Relaxed structures: Fddd SrN6(011) on F-43m LiAlSi(110)

1 cell of SrN6(011) on 2 of LiAlSi(110), with [100] along [001]; the film is strained by +2.0% and −3.2% in the plane and +1.7% along its normal. The learned potential PET-MAD placed the film on the substrate, for up to three pairs of terminations. DFT then relaxed up to 6 Å on each side of the interface, with the rest of the substrate held and the rest of the film rigid, and the same atoms of each slab alone.

The interface (22 Al, 22 Li, 60 N, 22 Si and 10 Sr atoms), relaxed in r2SCAN+rVV10:
136
Lattice="0 5.9088 0 -8.3562 0 0 0 0 56" pbc="T T F"
Li -8.354 0.161 6.624
Li -4.176 0.161 6.624
Si -6.266 4.47 6.875
Si -2.087 4.47 6.875
Al -8.355 3.345 7.411
Al -4.177 3.345 7.411
Si -8.353 1.431 9.011
Si -4.175 1.431 9.011
Al -6.263 5.857 8.979
Al -2.085 5.857 8.979
Li -6.266 2.922 9.077
Li -2.088 2.922 9.077
Li -8.355 0.005 11.113
Li -4.177 0.005 11.113
Al -8.354 2.965 11.102
Al -4.176 2.965 11.102
Si -6.265 4.444 11.128
Si -2.087 4.444 11.128
Al -6.267 0 13.189
Al -2.089 0 13.189
Si -4.178 1.477 13.189
Si 0 1.477 13.189
Li -6.267 2.954 13.189
Li -2.089 2.954 13.189
Li -4.178 0 15.278
Li 0 0 15.278
Al -4.178 2.954 15.278
Al 0 2.954 15.278
Si -6.267 4.432 15.278
Si -2.089 4.432 15.278
Al -6.267 0 17.367
Al -2.089 0 17.367
Si -4.178 1.477 17.367
Si 0 1.477 17.367
Li -6.267 2.954 17.367
Li -2.089 2.954 17.367
Li -4.178 0 19.456
Li 0 0 19.456
Al -4.178 2.954 19.456
Al 0 2.954 19.456
Si -6.267 4.432 19.456
Si -2.089 4.432 19.456
Al -6.267 0 21.545
Al -2.089 0 21.545
Si -4.178 1.477 21.545
Si 0 1.477 21.545
Li -6.267 2.954 21.545
Li -2.089 2.954 21.545
Li -4.19 0.006 23.634
Li -0.015 0.001 23.624
Al -4.192 2.96 23.635
Al -0.015 2.964 23.627
Si -6.28 4.435 23.641
Si -2.105 4.436 23.644
Si -4.198 1.457 25.733
Si -0.028 1.452 25.698
Li -6.281 2.952 25.725
Li -2.127 2.961 25.729
Al -6.301 5.885 25.768
Al -2.106 5.88 25.782
Al -0.057 3.135 27.537
Al -4.217 3.112 27.649
Li -4.246 0.027 27.819
Si -6.324 4.455 27.892
Si -2.106 4.467 27.933
Li -8.335 0.206 27.961
N -0.184 1.769 29.286
N -4.447 2.053 29.358
N -4.053 1.199 30.07
N -8.212 2.476 30.178
N -3.711 0.323 30.757
N -7.901 3.264 30.975
Sr -5.314 4.08 31.071
Sr -1.133 5.458 31.063
N -6.959 0.223 31.632
N -2.793 3.455 31.691
N -6.347 1.07 32.159
N -2.236 2.55 32.179
N -1.655 1.642 32.641
N -5.709 1.92 32.655
N -4.934 4.688 33.639
N -0.673 4.874 33.613
N -0.086 4.009 34.139
N -4.329 5.518 34.2
N -7.881 3.141 34.689
N -3.752 0.442 34.789
Sr -1.2 1.056 35.177
Sr -5.358 2.552 35.216
N -2.641 3.249 35.411
N -7.032 0.365 35.632
N -2.284 4.006 36.232
N -6.432 5.465 36.239
N -5.792 4.664 36.824
N -1.916 4.793 37.009
N -0.484 1.766 37.56
N -4.961 1.895 37.743
N -4.327 1.094 38.331
N -0.108 2.55 38.337
N -3.729 0.282 38.93
N -8.118 3.314 39.154
Sr -5.394 4.01 39.346
Sr -1.196 5.506 39.385
N -6.835 0.295 39.58
N -2.87 3.319 39.8
N -6.478 1.051 40.401
N -2.269 2.511 40.408
N -1.63 1.71 40.992
N -6.11 1.839 41.178
N -4.678 4.721 41.729
N -0.798 4.849 41.912
N -0.164 4.049 42.499
N -4.302 5.504 42.506
N -7.923 3.236 43.099
N -3.955 0.36 43.322
Sr -1.232 1.056 43.515
Sr -5.39 2.552 43.554
N -2.673 3.249 43.749
N -7.064 0.365 43.969
N -2.185 4.038 44.461
N -6.507 5.448 44.578
N -5.919 4.613 45.149
N -1.658 4.851 45.115
N -0.836 1.671 46.075
N -4.884 1.965 46.064
N -4.351 1.066 46.595
N -0.244 2.518 46.628
N -3.843 0.172 47.145
N -8.035 3.364 47.201
Sr -5.436 4.004 47.672
Sr -1.26 5.473 47.656
N -7.061 0.065 48.403
N -2.878 3.519 48.439
N -6.515 1.036 48.807
N -2.364 2.525 48.828
N -1.837 1.562 49.203
N -5.956 1.976 49.191

The strained slab of Fddd SrN6(011) alone (60 N and 10 Sr atoms), relaxed in r2SCAN+rVV10:
70
Lattice="0 5.9088 0 -8.3562 0 0 0 0 33.6" pbc="T T F"
N -0.737 1.612 6.966
N -4.877 2.026 6.977
N -4.352 1.066 7.362
N -0.191 2.556 7.364
N -3.836 0.073 7.758
N -8.01 3.533 7.771
Sr -5.471 4.026 8.511
Sr -1.288 5.501 8.494
N -7.059 0.223 8.974
N -2.894 3.431 9.038
N -6.502 1.076 9.548
N -2.344 2.546 9.568
N -1.772 1.661 10.083
N -5.921 1.93 10.106
N -0.785 4.873 11.021
N -5.062 4.674 11.057
N -0.217 4.013 11.576
N -4.467 5.511 11.618
N -3.897 0.439 12.208
N -8.032 3.154 12.158
Sr -1.345 1.053 12.616
Sr -5.503 2.549 12.656
N -2.786 3.246 12.851
N -7.178 0.362 13.071
N -2.43 4.003 13.671
N -6.577 5.462 13.678
N -5.937 4.661 14.263
N -2.061 4.79 14.448
N -0.629 1.763 15
N -5.106 1.892 15.183
N -4.472 1.091 15.77
N -0.253 2.547 15.777
N -3.874 0.279 16.37
N -8.263 3.312 16.593
Sr -5.539 4.007 16.785
Sr -1.341 5.503 16.825
N -6.98 0.292 17.02
N -3.015 3.316 17.24
N -6.624 1.048 17.84
N -2.415 2.508 17.847
N -1.775 1.707 18.432
N -6.255 1.836 18.617
N -4.823 4.718 19.169
N -0.944 4.846 19.352
N -0.31 4.046 19.939
N -4.447 5.501 19.946
N -8.068 3.233 20.539
N -4.101 0.357 20.762
Sr -1.377 1.053 20.954
Sr -5.535 2.549 20.994
N -2.818 3.246 21.188
N -7.209 0.362 21.409
N -2.33 4.035 21.9
N -6.652 5.445 22.018
N -6.064 4.61 22.589
N -1.803 4.848 22.555
N -0.981 1.668 23.514
N -5.029 1.962 23.504
N -4.496 1.063 24.034
N -0.389 2.515 24.068
N -3.988 0.17 24.584
N -8.181 3.361 24.64
Sr -5.581 4.001 25.112
Sr -1.406 5.47 25.096
N -7.206 0.062 25.843
N -3.024 3.516 25.878
N -6.66 1.033 26.246
N -2.509 2.522 26.268
N -1.983 1.56 26.642
N -6.101 1.973 26.631
